Relaxed structures: F-43m AlP(100) on P-4m2 AlInAs2(001) [zincblende (100)]

10 cells of AlP(100) on 8 of AlInAs2(001), with [02-1] along [110]; the film is strained by −4.2% and −4.2% in the plane and +3.9% along its normal. The learned potential PET-MAD placed the film on the substrate, for up to three pairs of terminations. DFT then relaxed up to 6 Å on each side of the interface, with the rest of the substrate held and the rest of the film rigid, and the same atoms of each slab alone.

The strained slab of F-43m AlP(100) alone (70 Al and 70 P atoms), relaxed in r2SCAN+rVV10:
140
Lattice="8.2796 8.2796 0 -8.2796 8.2796 0 0 0 30.72" pbc="T T F"
Al -3.319 3.729 6.635
Al 1.649 5.384 6.635
Al 6.616 7.04 6.636
Al -4.974 8.697 6.635
Al -0.006 10.352 6.635
P -0.693 0.703 6.764
P 0.676 3.442 6.764
P -2.348 5.672 6.763
P -5.947 6.754 6.764
P 2.619 7.327 6.763
P -0.978 8.411 6.764
P 3.989 10.067 6.764
P -4.003 10.639 6.764
P 0.965 12.295 6.764
P -2.636 13.376 6.765
Al 2.476 2.9 8.241
Al -0.836 4.557 8.241
Al -4.147 6.213 8.241
Al 4.131 6.212 8.242
Al -7.459 7.868 8.242
Al 0.82 7.869 8.242
Al -2.49 9.525 8.242
Al 5.788 9.524 8.242
Al 2.477 11.181 8.242
Al -0.835 12.836 8.242
P -1.674 2.906 9.679
P 3.293 4.561 9.68
P 0.004 6.207 9.68
P -3.33 7.874 9.68
P 4.972 7.862 9.68
P -6.62 9.518 9.68
P 1.637 9.53 9.68
P -1.652 11.175 9.68
P 3.317 12.831 9.68
P -0.019 14.497 9.68
Al -0.008 2.072 11.093
Al -3.319 3.728 11.108
Al 1.648 5.384 11.108
Al -1.664 7.04 11.093
Al 6.616 7.04 11.108
Al -4.975 8.696 11.108
Al 3.304 8.696 11.093
Al -0.008 10.351 11.108
Al -3.32 12.008 11.093
Al 1.648 13.663 11.093
P 0.82 3.728 12.521
P -2.492 5.384 12.521
P -5.804 7.04 12.521
P 2.476 7.04 12.521
P -0.836 8.695 12.521
P 7.444 8.695 12.521
P -4.148 10.351 12.521
P 4.132 10.351 12.521
P 0.82 12.007 12.521
P -2.492 13.663 12.521
Al 2.476 2.9 13.941
Al -0.836 4.556 13.941
Al -4.148 6.212 13.941
Al 4.132 6.212 13.941
Al -7.46 7.868 13.941
Al 0.82 7.868 13.941
Al -2.492 9.524 13.941
Al 5.788 9.524 13.941
Al 2.476 11.179 13.941
Al -0.836 12.835 13.941
P -1.664 2.9 15.36
P 3.304 4.556 15.36
P -0.008 6.212 15.36
P -3.32 7.868 15.36
P 4.96 7.868 15.36
P -6.632 9.524 15.36
P 1.648 9.524 15.36
P -1.664 11.179 15.36
P 3.304 12.835 15.36
P -0.008 14.491 15.36
Al -0.008 2.072 16.78
Al -3.32 3.728 16.78
Al 1.648 5.384 16.78
Al -1.664 7.04 16.78
Al 6.616 7.04 16.78
Al -4.976 8.695 16.78
Al 3.304 8.695 16.78
Al -0.008 10.351 16.78
Al -3.32 12.007 16.78
Al 1.648 13.663 16.78
P 0.82 3.728 18.199
P -2.492 5.384 18.199
P -5.804 7.04 18.199
P 2.476 7.04 18.199
P -0.836 8.695 18.199
P 7.444 8.695 18.199
P -4.148 10.351 18.199
P 4.132 10.351 18.199
P 0.82 12.007 18.199
P -2.492 13.663 18.199
Al 2.476 2.9 19.604
Al -0.836 4.558 19.629
Al -4.148 6.212 19.604
Al 4.132 6.214 19.629
Al -7.46 7.87 19.629
Al 0.82 7.868 19.604
Al -2.492 9.526 19.629
Al 5.787 9.524 19.604
Al 2.476 11.182 19.629
Al -0.836 12.836 19.604
P -1.671 2.884 21.03
P 3.297 4.54 21.03
P 0.002 6.228 21.033
P -3.327 7.852 21.03
P 4.97 7.883 21.033
P -6.622 9.54 21.033
P 1.641 9.508 21.03
P -1.654 11.195 21.033
P 3.313 12.851 21.033
P -0.015 14.475 21.03
Al -0.009 2.071 22.474
Al -3.319 3.726 22.476
Al 1.649 5.382 22.476
Al -1.665 7.039 22.474
Al 6.617 7.037 22.476
Al -4.975 8.693 22.476
Al 3.303 8.695 22.474
Al -0.007 10.349 22.476
Al -3.321 12.007 22.474
Al 1.647 13.663 22.474
P 0.54 3.866 23.942
P -2.206 5.241 23.94
P 5.507 5.522 23.942
P 2.762 6.897 23.94
P -6.084 7.178 23.942
P 7.729 8.553 23.94
P -1.116 8.834 23.942
P -3.862 10.209 23.94
P 3.852 10.489 23.942
P 1.106 11.865 23.94
Al 2.474 2.889 23.99
Al -4.149 6.201 23.99
Al 0.818 7.857 23.99
Al 5.786 9.513 23.99
Al -0.838 12.825 23.99

The interface (102 Al, 64 As, 32 In and 70 P atoms), relaxed in r2SCAN+rVV10:
268
Lattice="8.2796 8.2796 0 -8.2796 8.2796 0 0 0 57.6" pbc="T T F"
In -0.003 0.006 7.174
In -4.143 4.146 7.174
In 4.137 4.146 7.174
In -0.003 8.286 7.174
As 0 2.473 7.374
As 0.002 5.818 7.374
As -4.14 6.612 7.374
As 4.139 6.612 7.374
As -4.138 9.958 7.374
As 4.142 9.958 7.374
As 0 10.752 7.374
As 0.002 14.098 7.374
Al -2.069 6.206 8.801
Al 2.068 6.207 8.803
Al -6.209 10.346 8.801
Al -2.072 10.347 8.803
Al 2.07 10.346 8.801
Al 6.207 10.347 8.803
Al -2.069 14.486 8.801
Al 2.068 14.487 8.803
As -2.086 4.137 10.176
As 2.087 4.136 10.175
As -6.225 8.277 10.176
As -2.053 8.275 10.175
As 2.054 8.277 10.176
As 6.227 8.275 10.175
As -2.085 12.417 10.176
As 2.087 12.415 10.175
In 0 0 11.773
In -4.14 4.14 11.773
In 0 4.14 11.773
In 4.14 4.14 11.773
In -4.14 8.28 11.773
In 0 8.28 11.773
In 4.14 8.28 11.773
In 0 12.419 11.773
As 0 2.07 13.374
As -4.14 6.21 13.374
As 0 6.21 13.374
As 4.14 6.21 13.374
As -4.14 10.35 13.374
As 0 10.35 13.374
As 4.14 10.35 13.374
As 0 14.489 13.374
Al -2.07 2.07 14.722
Al 2.07 2.07 14.722
Al -6.21 6.21 14.722
Al -2.07 6.21 14.722
Al 2.07 6.21 14.722
Al 6.21 6.21 14.722
Al -2.07 10.35 14.722
Al 2.07 10.349 14.722
As -2.07 4.14 16.07
As 2.07 4.14 16.07
As -6.21 8.28 16.07
As -2.07 8.28 16.07
As 2.07 8.28 16.07
As 6.21 8.28 16.07
As -2.07 12.419 16.07
As 2.07 12.419 16.07
In 0 0 17.671
In -4.14 4.14 17.671
In 0 4.14 17.671
In 4.14 4.14 17.671
In -4.14 8.28 17.671
In 0 8.28 17.671
In 4.14 8.28 17.671
In 0 12.419 17.671
As 0 2.07 19.272
As -4.14 6.21 19.272
As 0 6.21 19.272
As 4.14 6.21 19.272
As -4.14 10.35 19.272
As 0 10.35 19.272
As 4.14 10.35 19.272
As 0 14.489 19.272
Al -2.07 2.07 20.62
Al 2.07 2.07 20.62
Al -6.21 6.21 20.62
Al -2.07 6.21 20.62
Al 2.07 6.21 20.62
Al 6.21 6.21 20.62
Al -2.07 10.35 20.62
Al 2.07 10.349 20.62
As -2.07 4.14 21.968
As 2.07 4.14 21.968
As -6.21 8.28 21.968
As -2.07 8.28 21.968
As 2.07 8.28 21.968
As 6.21 8.28 21.968
As -2.07 12.419 21.968
As 2.07 12.419 21.968
In 0 0 23.569
In -4.14 4.14 23.569
In 0 4.14 23.569
In 4.14 4.14 23.569
In -4.14 8.28 23.569
In 0 8.28 23.569
In 4.14 8.28 23.569
In 0 12.419 23.569
As -0.024 2.002 25.145
As 0.009 6.229 25.059
As -0.101 10.392 25.119
As -4.063 6.198 25.226
As 4.17 6.223 25.235
As -4.229 10.34 25.235
As 4.25 10.36 25.186
As 0.002 14.484 25.195
Al 2.067 10.448 26.333
Al 2.01 6.334 26.449
Al -1.982 2.055 26.639
Al -1.924 6.359 26.558
Al -6.315 10.062 26.601
Al -2.151 10.34 26.596
Al -2.032 14.362 26.623
Al 2.092 14.418 26.56
As 1.394 4.08 27.524
As 1.463 8.453 27.572
As -1.093 4.197 27.777
As 2.489 12.348 27.883
As -1.737 8.331 27.986
As -6.558 8.041 28.073
As 5.919 8.292 28.126
As -2.399 12.438 28.09
In 0.068 11.988 28.47
In -4.107 8.012 29.012
In 3.431 8.573 29.189
In 0.583 4.229 30.022
P -3.391 5.452 30.016
P 6.908 9.097 30.117
P -4.327 10.361 30.237
P 1.877 6.683 30.37
P 0.205 10.337 30.526
Al -1.717 4.736 31.526
Al 2.102 2.545 31.587
Al 5.046 9.478 31.595
Al -0.168 16.081 31.592
Al 0.451 7.963 31.706
Al 2.304 10.585 31.66
Al -4.493 5.837 31.889
Al -0.877 11.926 31.852
Al -3.37 9.463 32.017
Al 3.153 6.147 32.14
P -0.532 14.089 32.832
P -2.224 2.849 32.978
P -0.592 6.202 33.017
P -7.253 9.241 33.009
P 4.545 7.687 33.129
P 2.701 12.479 33.068
P 2.742 4.179 33.221
P -3.953 7.615 33.26
P 1.341 9.277 33.383
P -2.173 10.859 33.394
Al -0.62 1.888 34.441
Al 1.007 5.168 34.487
Al 6.177 6.721 34.468
Al 4.426 11.787 34.52
Al 1.09 13.399 34.474
Al -2.198 6.82 34.588
Al -5.664 8.452 34.581
Al 2.937 8.37 34.725
Al -0.42 10.042 34.688
Al -3.878 11.782 34.696
P 0.257 3.478 35.943
P 6.927 8.446 35.907
P -3.029 5.141 35.982
P -6.382 6.741 35.971
P 1.93 6.723 36.005
P -1.368 8.43 36.04
P -4.719 10.062 36.007
P 3.647 10.15 36.02
P 0.302 11.802 36.002
P -2.991 13.465 36
Al 1.942 2.648 37.414
Al -1.37 4.304 37.414
Al -4.682 5.96 37.414
Al 3.598 5.96 37.414
Al 0.286 7.616 37.414
Al -3.026 9.272 37.414
Al 5.254 9.272 37.414
Al 1.942 10.928 37.414
Al -1.37 12.584 37.414
Al 0.286 15.896 37.414
P -2.198 2.648 38.834
P 2.77 4.304 38.834
P -0.542 5.96 38.834
P -3.854 7.616 38.834
P 4.426 7.616 38.834
P -7.166 9.272 38.834
P 1.114 9.272 38.834
P -2.198 10.928 38.834
P 2.77 12.584 38.834
P -0.542 14.24 38.834
Al -0.542 1.82 40.253
Al 1.114 5.132 40.253
Al -2.198 6.788 40.253
Al 6.082 6.788 40.253
Al -5.51 8.444 40.253
Al 2.77 8.444 40.253
Al -0.542 10.1 40.253
Al -3.854 11.756 40.253
Al 4.426 11.756 40.253
Al 1.114 13.412 40.253
P 0.286 3.476 41.673
P -3.026 5.132 41.673
P -6.338 6.788 41.673
P 1.942 6.788 41.673
P -1.37 8.444 41.673
P 6.91 8.444 41.673
P -4.682 10.1 41.673
P 3.598 10.1 41.673
P 0.286 11.756 41.673
P -3.026 13.412 41.673
Al 1.942 2.648 43.092
Al -1.37 4.304 43.092
Al -4.682 5.96 43.092
Al 3.598 5.96 43.092
Al 0.286 7.616 43.092
Al -3.026 9.272 43.092
Al 5.254 9.272 43.092
Al 1.942 10.928 43.092
Al -1.37 12.584 43.092
Al 0.286 15.896 43.092
P -2.199 2.649 44.52
P 2.769 4.305 44.52
P -0.542 5.959 44.491
P -3.854 7.617 44.52
P 4.426 7.615 44.491
P -7.165 9.271 44.491
P 1.113 9.273 44.52
P -2.198 10.927 44.491
P 2.77 12.583 44.491
P -0.543 14.241 44.52
Al -0.521 1.807 45.918
Al 1.09 5.143 45.921
Al -2.177 6.775 45.918
Al 6.057 6.799 45.921
Al 2.791 8.431 45.918
Al -5.534 8.455 45.921
Al -0.566 10.111 45.921
Al -3.832 11.742 45.918
Al 4.402 11.766 45.921
Al 1.135 13.398 45.918
P 0.287 3.471 47.35
P -6.337 6.782 47.35
P -1.369 8.438 47.35
P 3.599 10.094 47.35
P -3.025 13.406 47.35
P -3.027 5.132 47.351
P 1.941 6.788 47.351
P 6.909 8.444 47.351
P -4.682 10.1 47.351
P 0.285 11.755 47.351
Al 2.136 3.034 48.708
Al -1.566 3.91 48.699
Al 3.402 5.566 48.699
Al -4.488 6.346 48.708
Al 0.48 8.002 48.708
Al -3.222 8.877 48.699
Al 5.447 9.658 48.708
Al 1.746 10.533 48.699
Al -1.176 12.97 48.708
Al 0.09 15.501 48.699
P -2.199 2.65 50.421
P 2.769 4.306 50.421
P -3.855 7.618 50.421
P 1.113 9.274 50.421
P -0.543 14.241 50.421

The strained slab of F-43m AlP(100) alone (70 Al and 70 P atoms), relaxed in r2SCAN+rVV10:
140
Lattice="8.2796 8.2796 0 -8.2796 8.2796 0 0 0 33.6" pbc="T T F"
P -3.043 5.13 6.619
P 1.926 6.786 6.621
P 6.893 8.443 6.62
P -4.699 10.096 6.619
P 0.269 11.754 6.62
Al 2.316 2.453 8.318
Al -1.775 4.499 8.317
Al -4.308 5.766 8.318
Al 3.194 6.154 8.319
Al 0.66 7.421 8.319
Al 5.628 9.078 8.319
Al -3.43 9.466 8.317
Al 1.537 11.122 8.318
Al -0.997 12.389 8.319
Al -0.118 16.09 8.318
P -2.213 2.649 9.683
P 2.754 4.303 9.683
P -0.559 5.96 9.683
P -3.869 7.617 9.682
P 4.41 7.617 9.683
P -7.182 9.273 9.683
P 1.098 9.272 9.683
P -2.215 10.928 9.682
P 2.753 12.585 9.683
P -0.558 14.24 9.683
Al -0.551 1.835 11.121
Al 1.09 5.117 11.12
Al -2.207 6.803 11.121
Al 6.058 6.773 11.12
Al -5.533 8.429 11.12
Al 2.761 8.459 11.121
Al -0.566 10.085 11.12
Al 4.402 11.741 11.12
Al -3.862 11.771 11.121
Al 1.105 13.427 11.121
P 0.269 3.476 12.548
P -3.043 5.132 12.532
P -6.354 6.788 12.548
P 1.925 6.788 12.532
P -1.387 8.444 12.548
P 6.893 8.444 12.532
P -4.699 10.1 12.532
P 3.581 10.1 12.548
P 0.269 11.756 12.532
P -3.042 13.412 12.549
Al 1.925 2.648 13.961
Al -1.387 4.304 13.961
Al -4.699 5.96 13.961
Al 3.581 5.96 13.961
Al 0.269 7.615 13.961
Al -3.043 9.271 13.961
Al 5.237 9.271 13.961
Al 1.925 10.927 13.961
Al -1.387 12.583 13.961
Al 0.269 15.895 13.961
P -2.215 2.648 15.38
P 2.753 4.304 15.38
P -0.559 5.96 15.38
P -3.871 7.615 15.38
P 4.409 7.615 15.38
P -7.183 9.271 15.38
P 1.097 9.271 15.38
P -2.215 10.927 15.38
P 2.753 12.583 15.38
P -0.559 14.239 15.38
Al -0.559 1.82 16.8
Al 1.097 5.131 16.8
Al -2.215 6.787 16.8
Al 6.065 6.787 16.8
Al -5.527 8.443 16.8
Al 2.753 8.443 16.8
Al -0.559 10.099 16.8
Al -3.871 11.755 16.8
Al 4.409 11.755 16.8
Al 1.097 13.411 16.8
P 0.269 3.476 18.219
P -3.043 5.131 18.219
P -6.355 6.787 18.219
P 1.925 6.788 18.219
P -1.387 8.443 18.219
P 6.893 8.443 18.219
P -4.699 10.099 18.219
P 3.581 10.099 18.219
P 0.269 11.755 18.219
P -3.043 13.411 18.219
Al 1.925 2.648 19.639
Al -1.387 4.304 19.639
Al -4.699 5.96 19.639
Al 3.581 5.96 19.639
Al 0.269 7.615 19.639
Al -3.043 9.271 19.639
Al 5.237 9.271 19.639
Al 1.925 10.927 19.639
Al -1.387 12.583 19.639
Al 0.269 15.895 19.639
P -0.559 5.959 21.037
P 4.409 7.615 21.037
P -7.183 9.271 21.037
P -2.215 10.926 21.037
P 2.753 12.582 21.037
P -2.216 2.648 21.066
P 2.752 4.304 21.066
P -3.872 7.616 21.066
P 1.096 9.272 21.066
P -0.56 14.24 21.066
Al -0.538 1.806 22.465
Al 1.073 5.142 22.467
Al -2.194 6.774 22.465
Al 6.04 6.798 22.467
Al 2.774 8.43 22.465
Al -5.551 8.454 22.467
Al -0.583 10.11 22.467
Al -3.85 11.742 22.465
Al 4.384 11.766 22.467
Al 1.118 13.398 22.465
P 0.27 3.47 23.896
P -3.044 5.131 23.898
P -6.354 6.782 23.896
P 1.924 6.787 23.898
P -1.386 8.438 23.896
P 6.892 8.443 23.898
P -4.7 10.099 23.898
P 3.582 10.094 23.896
P 0.268 11.755 23.898
P -3.042 13.405 23.896
Al -1.583 3.909 25.245
Al 3.385 5.565 25.245
Al -3.239 8.877 25.245
Al 1.729 10.533 25.245
Al 0.073 15.5 25.245
Al 2.118 3.033 25.255
Al -4.505 6.345 25.255
Al 0.463 8.001 25.255
Al 5.43 9.657 25.255
Al -1.194 12.969 25.255
P -2.216 2.649 26.968
P 2.751 4.305 26.968
P -3.872 7.617 26.968
P 1.095 9.273 26.968
P -0.56 14.241 26.968
